Relaxed structures from a DFT study of Mn on Ga's site at the Ga core of the 30° Shockley partial in GaAs (F-43m)

They can include metastable forms and reference structures, such as a clean host or a free molecule. Learned potentials proposed many of the starting structures, and made any amorphous part.

The defect in the dipole's cell (As288Ga287Mn, charge -1, net moment 5 μB), relaxed in r2SCAN:
576
Lattice="21.4436 -19.6645 0.9696 20.3312 19.6645 -0.8532 0 0 16.0337" pbc="T T T"
As 12.495 9.411 -0.362
Ga 28.726 10.221 -0.285
As 17.197 6.134 -0.184
Ga 19.519 6.943 -0.15
Ga 26.464 6.932 -0.202
As 19.49 9.395 -0.164
As 26.429 9.385 -0.208
Ga 14.83 10.222 -0.235
Ga 21.807 10.208 -0.158
As 14.855 12.679 -0.212
Ga 24.114 13.477 -0.151
As 21.917 2.851 -0.07
Ga 17.263 3.684 -0.117
Ga 24.224 3.667 -0.095
As 24.155 6.12 -0.15
As 21.805 12.662 -0.125
Ga 17.185 13.495 -0.134
As 17.247 15.946 -0.055
As 24.137 15.932 -0.078
Ga 22.027 0.399 0.047
Ga 19.576 16.782 -0.023
As 12.97 -0.454 0.142
Ga 15.215 0.416 0.053
Ga 26.863 -2.859 0.236
Ga 12.987 -2.915 0.288
As 31.638 -3.589 0.39
Ga 10.73 -6.304 0.471
Ga 31.62 -6.064 0.49
As 10.757 -3.894 0.477
As 8.393 -7.008 0.596
Ga 6.098 -2.9 0.719
Ga 33.988 -2.774 0.87
As 6.141 -0.425 0.858
Ga 3.902 0.443 0.964
As 41.232 -0.422 1.1
Ga 38.929 0.395 1.114
As 4.219 2.886 1.202
As 34.078 -0.354 1.302
Ga 6.578 3.689 1.266
As 6.636 6.146 1.368
Ga 34.502 3.774 1.5
As 34.52 6.213 1.553
Ga 8.98 6.934 1.556
Ga 11.329 10.261 1.615
As 11.428 2.812 1.683
As 32.207 2.979 1.692
As 13.69 6.133 1.72
Ga 29.917 6.988 1.673
As 29.894 9.431 1.696
As 9.584 -0.62 1.764
Ga 13.744 3.678 1.798
As 27.628 6.13 1.793
Ga 16.02 6.949 1.805
As 16.002 9.403 1.783
As 22.964 9.388 1.842
Ga 18.328 10.216 1.838
Ga 25.274 10.2 1.805
As 25.264 12.652 1.834
As 18.435 2.858 1.911
As 25.388 2.854 1.914
Ga 20.749 3.671 1.922
Ga 27.69 3.671 1.855
As 20.683 6.123 1.862
Ga 22.997 6.935 1.854
As 18.341 12.67 1.871
Ga 20.659 13.489 1.891
As 23.22 -0.42 2.049
As 30.021 -0.411 1.973
Ga 25.524 0.4 2.011
As 20.709 15.944 1.972
Ga 23.024 16.775 1.956
As 16.278 -0.413 2.114
Ga 11.767 0.399 2.075
Ga 18.577 0.409 2.07
As 18.729 -16.796 2.201
Ga 21.032 -15.963 2.175
As 21.042 -3.683 2.191
Ga 16.409 -2.866 2.217
Ga 23.356 -2.87 2.192
As 21.106 -13.504 2.251
Ga 16.496 -12.664 2.314
Ga 23.422 -12.686 2.261
As 16.502 -10.213 2.339
As 23.448 -10.228 2.289
Ga 18.81 -9.402 2.292
Ga 25.772 -9.414 2.332
As 25.765 -6.958 2.306
As 18.788 -6.949 2.275
Ga 21.1 -6.136 2.258
As 14.116 -3.702 2.308
As 28.048 -3.681 2.285
Ga 30.371 -2.821 2.316
Ga 14.155 -6.156 2.353
Ga 28.091 -6.135 2.377
Ga 9.556 -3.008 2.408
Ga 32.147 0.632 2.427
As 30.449 -10.256 2.482
Ga 11.877 -9.44 2.469
As 11.861 -6.995 2.497
As 32.795 -6.93 2.531
Ga 7.234 -6.201 2.615
As 7.251 -3.756 2.668
Ga 7.495 0.416 2.745
Ga 35.14 -6.144 2.753
As 35.193 -3.692 2.833
Ga 37.545 -2.88 2.927
As 2.838 -0.425 2.975
Ga 0.552 0.419 3.031
As 37.771 -0.426 3.119
Ga 35.467 0.351 3.219
As 7.796 2.829 3.258
As 35.61 2.852 3.459
Ga 10.169 3.59 3.608
As 10.164 6.074 3.593
Ga 33.377 7.003 3.572
As 12.495 9.408 3.647
Ga 31.096 3.842 3.692
As 31.052 6.261 3.686
Ga 12.493 6.935 3.698
Ga 28.739 10.222 3.719
As 14.928 2.856 3.845
As 17.193 6.125 3.825
Ga 26.471 6.943 3.802
As 19.493 9.393 3.843
As 26.435 9.396 3.798
Ga 14.829 10.222 3.775
As 14.849 12.681 3.803
As 21.92 2.853 3.936
As 28.847 2.859 3.851
Ga 17.256 3.672 3.895
Ga 24.225 3.668 3.912
As 24.163 6.123 3.856
Ga 19.515 6.939 3.859
Ga 21.81 10.209 3.851
As 21.819 12.666 3.882
Ga 17.18 13.493 3.877
Ga 24.132 13.486 3.856
As 24.183 15.946 3.927
Ga 22.062 0.403 4.044
Ga 28.902 0.377 3.995
As 17.233 15.948 3.966
Ga 19.56 16.777 3.989
As 19.767 -0.416 4.065
As 26.617 -0.424 4.066
Ga 15.058 0.412 4.088
As 22.185 -16.783 4.171
Ga 17.572 -15.976 4.223
Ga 24.51 -15.953 4.184
As 17.576 -3.687 4.218
As 24.528 -3.693 4.221
Ga 19.878 -2.868 4.186
As 12.734 -0.433 4.198
As 17.637 -13.511 4.298
As 24.583 -13.497 4.268
Ga 19.944 -12.688 4.262
Ga 26.914 -12.684 4.332
As 19.963 -10.228 4.292
Ga 22.278 -9.412 4.289
As 15.327 -6.959 4.343
As 22.263 -6.957 4.271
Ga 17.63 -6.139 4.281
Ga 24.583 -6.146 4.295
Ga 12.94 -2.882 4.3
Ga 26.847 -2.868 4.253
As 13.047 -10.228 4.447
As 26.95 -10.222 4.35
Ga 15.349 -9.408 4.354
As 29.298 -6.932 4.407
As 31.659 -3.579 4.395
Ga 29.284 -9.404 4.459
Ga 10.671 -6.14 4.489
Ga 31.631 -6.06 4.496
As 10.637 -3.66 4.5
As 8.384 -6.993 4.604
Ga 6.17 -2.902 4.721
Ga 34.046 -2.835 4.842
As 6.42 -0.438 4.816
Ga 4.093 0.416 4.936
Ga 32.238 0.656 4.893
As 41.147 -0.423 5.119
Ga 38.85 0.41 5.179
As 4.25 2.873 5.201
As 34.372 -0.425 5.278
Ga 6.595 3.679 5.26
As 6.646 6.14 5.365
Ga 34.519 3.748 5.486
As 34.534 6.193 5.549
Ga 8.986 6.933 5.557
Ga 11.329 10.26 5.623
As 11.386 2.788 5.713
As 32.23 2.984 5.654
As 13.679 6.115 5.733
Ga 29.905 7.006 5.713
As 29.889 9.444 5.717
Ga 13.724 3.653 5.815
Ga 27.676 3.679 5.835
As 27.619 6.137 5.803
Ga 16.012 6.936 5.813
As 16.001 9.392 5.788
Ga 18.328 10.209 5.843
Ga 25.273 10.194 5.815
As 25.259 12.645 5.849
As 18.441 2.858 5.917
As 25.377 2.854 5.924
Ga 20.753 3.67 5.929
As 20.685 6.122 5.869
Ga 22.998 6.933 5.86
As 22.963 9.385 5.851
As 18.344 12.665 5.874
Ga 20.664 13.487 5.893
Ga 23.033 16.781 5.948
As 30.229 -0.354 5.966
Ga 18.595 0.409 6.043
As 20.718 15.943 5.969
As 16.303 -0.418 6.061
As 23.187 -0.424 6.079
Ga 25.476 0.4 6.055
As 18.713 -16.79 6.218
Ga 21.027 -15.96 6.185
As 21.037 -3.687 6.206
Ga 16.41 -2.871 6.211
Ga 23.348 -2.874 6.205
As 21.098 -13.502 6.26
Ga 16.503 -12.671 6.318
Ga 23.416 -12.679 6.27
As 16.502 -10.218 6.349
As 23.448 -10.222 6.297
Ga 18.809 -9.406 6.303
Ga 25.774 -9.407 6.342
As 18.785 -6.952 6.289
As 25.773 -6.949 6.314
Ga 14.16 -6.159 6.348
Ga 21.096 -6.14 6.27
As 14.118 -3.706 6.286
As 28.073 -3.661 6.288
Ga 30.402 -2.787 6.32
Ga 11.627 0.387 6.272
Ga 11.875 -9.438 6.448
As 11.863 -6.997 6.441
Ga 28.103 -6.121 6.383
As 30.451 -10.257 6.489
As 32.79 -6.931 6.542
Ga 7.229 -6.215 6.634
Ga 9.523 -3.006 6.625
As 7.226 -3.774 6.715
Ga 35.133 -6.144 6.772
As 35.175 -3.688 6.867
As 2.87 -0.416 6.909
Ga 7.354 0.437 6.945
Ga 37.526 -2.875 6.951
Ga 0.576 0.419 6.983
As 37.705 -0.416 7.19
As 9.519 -0.613 7.255
Ga 35.406 0.443 7.326
As 7.759 2.856 7.287
As 35.601 2.901 7.489
Ga 10.148 3.607 7.63
As 10.155 6.085 7.604
Ga 33.375 6.99 7.573
Ga 31.09 3.736 7.685
As 31.069 6.188 7.684
Ga 12.489 6.937 7.707
As 12.495 9.408 7.654
Ga 28.724 10.222 7.735
As 28.818 2.883 7.848
As 17.198 6.134 7.834
Ga 26.462 6.933 7.816
As 26.428 9.386 7.81
Ga 14.833 10.213 7.779
As 14.859 12.669 7.803
Ga 28.993 0.435 7.927
As 14.95 2.855 7.852
As 21.916 2.851 7.949
Ga 17.264 3.684 7.9
Ga 24.223 3.668 7.925
As 24.154 6.12 7.868
Ga 19.52 6.942 7.866
As 19.491 9.394 7.852
Ga 21.808 10.207 7.859
As 21.807 12.661 7.892
Ga 17.189 13.49 7.88
Ga 24.116 13.476 7.865
As 24.139 15.931 7.938
As 26.692 -0.411 8.04
As 17.251 15.944 7.964
Ga 19.582 16.778 7.993
As 19.722 -0.415 8.084
Ga 15.216 0.417 8.071
Ga 22.025 0.399 8.067
As 22.191 -16.785 8.17
Ga 17.58 -15.966 8.248
Ga 24.518 -15.957 8.18
As 17.559 -3.684 8.229
As 24.537 -3.686 8.226
Ga 19.864 -2.867 8.196
As 12.971 -0.453 8.159
As 17.637 -13.504 8.311
As 24.585 -13.501 8.267
Ga 19.946 -12.686 8.275
Ga 26.918 -12.695 8.333
As 19.966 -10.228 8.302
Ga 22.281 -9.411 8.299
As 22.269 -6.955 8.279
Ga 17.617 -6.139 8.291
Ga 24.589 -6.14 8.301
Ga 12.987 -2.914 8.306
Ga 26.858 -2.86 8.253
As 26.949 -10.231 8.356
Ga 15.337 -9.413 8.363
As 15.311 -6.959 8.354
As 29.293 -6.937 8.416
As 31.642 -3.589 8.409
As 13.028 -10.221 8.451
Ga 29.282 -9.41 8.466
Ga 10.728 -6.301 8.489
Ga 31.624 -6.067 8.509
As 10.757 -3.892 8.495
As 8.392 -7.008 8.615
Ga 6.1 -2.901 8.735
Ga 34.004 -2.807 8.867
As 6.144 -0.426 8.872
Ga 3.906 0.443 8.976
As 41.227 -0.424 9.109
Ga 38.931 0.405 9.171
As 4.219 2.885 9.219
As 34.154 -0.366 9.272
Ga 6.579 3.688 9.282
As 6.635 6.145 9.385
Ga 34.499 3.739 9.542
As 34.527 6.186 9.559
Ga 8.98 6.932 9.572
Ga 11.328 10.255 9.631
As 11.428 2.812 9.7
As 32.193 2.999 9.696
As 13.69 6.133 9.738
Ga 29.913 6.992 9.699
As 29.892 9.434 9.716
As 9.584 -0.618 9.781
Ga 13.744 3.678 9.815
As 27.625 6.132 9.813
Ga 16.019 6.949 9.823
As 16.002 9.404 9.801
Ga 25.273 10.2 9.823
As 18.435 2.858 9.929
As 25.388 2.854 9.933
Ga 20.749 3.671 9.94
Ga 27.689 3.674 9.876
As 20.682 6.123 9.88
Ga 22.996 6.935 9.873
As 22.963 9.388 9.86
Ga 18.328 10.214 9.853
As 18.341 12.667 9.887
As 25.264 12.652 9.852
Ga 20.66 13.488 9.907
As 30.041 -0.414 9.978
Ga 25.521 0.4 10.035
As 20.711 15.942 9.989
Ga 23.025 16.774 9.971
As 16.277 -0.413 10.132
As 23.219 -0.42 10.069
Ga 11.767 0.399 10.093
Ga 18.576 0.41 10.088
As 18.729 -16.794 10.228
Ga 21.037 -15.962 10.192
As 21.041 -3.685 10.208
Ga 16.408 -2.866 10.234
Ga 23.354 -2.871 10.21
As 21.103 -13.505 10.269
Ga 16.498 -12.675 10.334
Ga 23.421 -12.687 10.278
As 23.446 -10.229 10.306
Ga 18.808 -9.407 10.309
Ga 25.77 -9.416 10.349
As 18.787 -6.953 10.291
As 25.764 -6.959 10.322
Ga 21.099 -6.139 10.274
As 14.116 -3.701 10.324
As 28.046 -3.682 10.299
Ga 30.37 -2.829 10.336
As 16.501 -10.221 10.354
Ga 14.155 -6.156 10.37
Ga 28.09 -6.137 10.393
Ga 9.555 -3.006 10.426
Ga 32.17 0.657 10.387
As 30.448 -10.259 10.499
Ga 11.876 -9.438 10.485
As 11.86 -6.995 10.514
As 32.793 -6.938 10.549
Ga 7.234 -6.201 10.633
As 7.251 -3.755 10.686
Ga 35.14 -6.157 10.763
As 35.194 -3.71 10.839
Ga 7.494 0.416 10.762
Ga 37.546 -2.886 10.949
As 2.843 -0.425 10.985
Ga 0.56 0.419 11.042
As 37.791 -0.435 11.156
Ga 35.488 0.333 11.252
As 7.796 2.829 11.275
As 35.613 2.837 11.497
Ga 10.169 3.59 11.625
As 10.164 6.074 11.61
Ga 33.382 6.994 11.581
Ga 31.106 3.833 11.728
As 31.056 6.253 11.704
Ga 12.493 6.936 11.716
As 12.495 9.408 11.665
Ga 28.739 10.222 11.74
As 17.192 6.127 11.843
Ga 26.47 6.945 11.822
As 26.434 9.397 11.817
Ga 14.827 10.228 11.793
As 14.843 12.687 11.823
As 14.928 2.857 11.863
As 28.853 2.858 11.867
Ga 17.255 3.674 11.913
Ga 24.225 3.669 11.93
As 24.163 6.123 11.874
Ga 19.515 6.94 11.876
As 19.491 9.394 11.861
Ga 21.809 10.211 11.868
As 21.817 12.667 11.9
Ga 17.178 13.491 11.892
Ga 24.13 13.487 11.874
As 24.181 15.947 11.945
Ga 28.927 0.376 12.009
As 21.921 2.854 11.953
As 17.232 15.94 11.984
Ga 19.557 16.777 12.005
As 19.767 -0.416 12.082
As 26.635 -0.422 12.08
Ga 15.057 0.413 12.105
Ga 22.062 0.403 12.063
As 22.183 -16.783 12.19
Ga 24.508 -15.954 12.2
As 17.577 -3.688 12.235
As 24.529 -3.692 12.237
Ga 19.878 -2.868 12.203
As 12.733 -0.433 12.216
Ga 17.572 -15.981 12.257
As 17.636 -13.514 12.32
As 24.582 -13.499 12.285
Ga 19.943 -12.689 12.283
Ga 26.912 -12.686 12.348
As 19.963 -10.229 12.31
Ga 22.278 -9.412 12.307
As 22.263 -6.957 12.288
Ga 17.63 -6.14 12.297
Ga 24.584 -6.145 12.312
Ga 12.94 -2.882 12.317
Ga 26.849 -2.868 12.27
As 26.947 -10.226 12.367
Ga 15.349 -9.41 12.369
As 15.327 -6.961 12.358
As 29.292 -6.941 12.423
As 31.645 -3.603 12.406
As 13.048 -10.234 12.455
Ga 29.28 -9.41 12.476
Ga 10.67 -6.14 12.505
Ga 31.621 -6.075 12.514
As 10.636 -3.659 12.518
As 8.384 -6.993 12.622
Ga 6.168 -2.901 12.738
Ga 34.025 -2.856 12.829
As 6.419 -0.437 12.833
Ga 32.301 0.618 12.867
Ga 4.091 0.416 12.952
As 41.171 -0.424 13.127
Ga 38.879 0.399 13.225
As 4.248 2.873 13.218
As 34.406 -0.5 13.264
Ga 6.594 3.678 13.276
As 6.646 6.139 13.381
Ga 34.54 3.756 13.544
As 34.533 6.202 13.56
Ga 8.985 6.933 13.574
Ga 11.328 10.263 13.64
As 11.385 2.788 13.731
As 32.256 2.951 13.667
Ga 29.912 6.997 13.734
As 29.892 9.438 13.734
Ga 13.723 3.654 13.832
As 13.678 6.116 13.751
As 27.623 6.135 13.82
Ga 16.011 6.94 13.83
As 15.998 9.397 13.806
Ga 25.272 10.196 13.832
As 18.441 2.858 13.934
As 25.381 2.853 13.94
Ga 20.753 3.671 13.946
Ga 27.681 3.677 13.852
As 20.684 6.123 13.887
Ga 22.998 6.934 13.877
As 22.962 9.386 13.868
Ga 18.326 10.212 13.861
As 25.258 12.646 13.866
As 18.341 12.666 13.893
Ga 20.66 13.489 13.911
As 30.264 -0.354 13.97
As 20.714 15.944 13.987
Ga 23.029 16.781 13.966
As 16.303 -0.419 14.078
As 23.194 -0.423 14.094
Ga 18.595 0.409 14.059
Ga 25.487 0.399 14.068
Ga 21.019 -15.959 14.205
As 21.039 -3.685 14.222
Ga 16.41 -2.871 14.227
Ga 23.351 -2.873 14.221
As 18.712 -16.791 14.25
As 21.101 -13.5 14.279
Ga 16.503 -12.664 14.339
Ga 23.417 -12.678 14.288
As 23.449 -10.221 14.315
Ga 18.811 -9.402 14.32
As 18.787 -6.949 14.305
As 25.773 -6.948 14.331
Ga 21.098 -6.138 14.286
As 14.118 -3.707 14.302
As 28.074 -3.661 14.304
Ga 30.405 -2.789 14.333
Ga 11.625 0.387 14.289
As 16.504 -10.212 14.365
Ga 25.774 -9.407 14.359
Ga 14.16 -6.16 14.364
Ga 28.103 -6.121 14.4
As 30.451 -10.257 14.506
Ga 11.877 -9.442 14.461
As 11.864 -7 14.455
As 32.791 -6.929 14.56
Ga 9.522 -3.006 14.642
Ga 7.228 -6.214 14.652
As 7.225 -3.773 14.732
Ga 35.129 -6.117 14.794
As 35.167 -3.666 14.886
As 2.874 -0.416 14.928
Ga 37.534 -2.847 14.964
Ga 0.579 0.416 15.004
Ga 7.351 0.437 14.963
As 37.709 -0.41 15.185
As 9.517 -0.613 15.272
As 7.758 2.856 15.304
Mn 35.363 0.457 15.36
As 35.624 2.936 15.533
Ga 10.147 3.608 15.647
As 10.155 6.086 15.622
Ga 33.377 6.995 15.588
Ga 31.109 3.706 15.703
As 31.078 6.168 15.698
Ga 12.489 6.939 15.724
Ga 29.011 0.435 15.932
As 14.949 2.855 15.869
As 28.825 2.88 15.862
As 19.724 -0.415 16.099
As 26.705 -0.411 16.052
As 22.19 -16.785 16.187
Ga 24.515 -15.957 16.197
As 17.56 -3.683 16.246
As 24.541 -3.683 16.243
Ga 19.865 -2.866 16.212
Ga 17.568 -15.927 16.273
As 17.652 -13.474 16.33
As 24.585 -13.501 16.284
Ga 19.955 -12.667 16.293
Ga 26.918 -12.695 16.35
As 19.974 -10.213 16.319
Ga 22.287 -9.402 16.317
As 22.273 -6.948 16.296
Ga 17.618 -6.137 16.308
Ga 24.592 -6.136 16.319
As 26.949 -10.231 16.373
Ga 15.337 -9.41 16.379
As 15.311 -6.957 16.37
As 29.291 -6.938 16.434
As 13.027 -10.217 16.466
Ga 29.281 -9.41 16.482
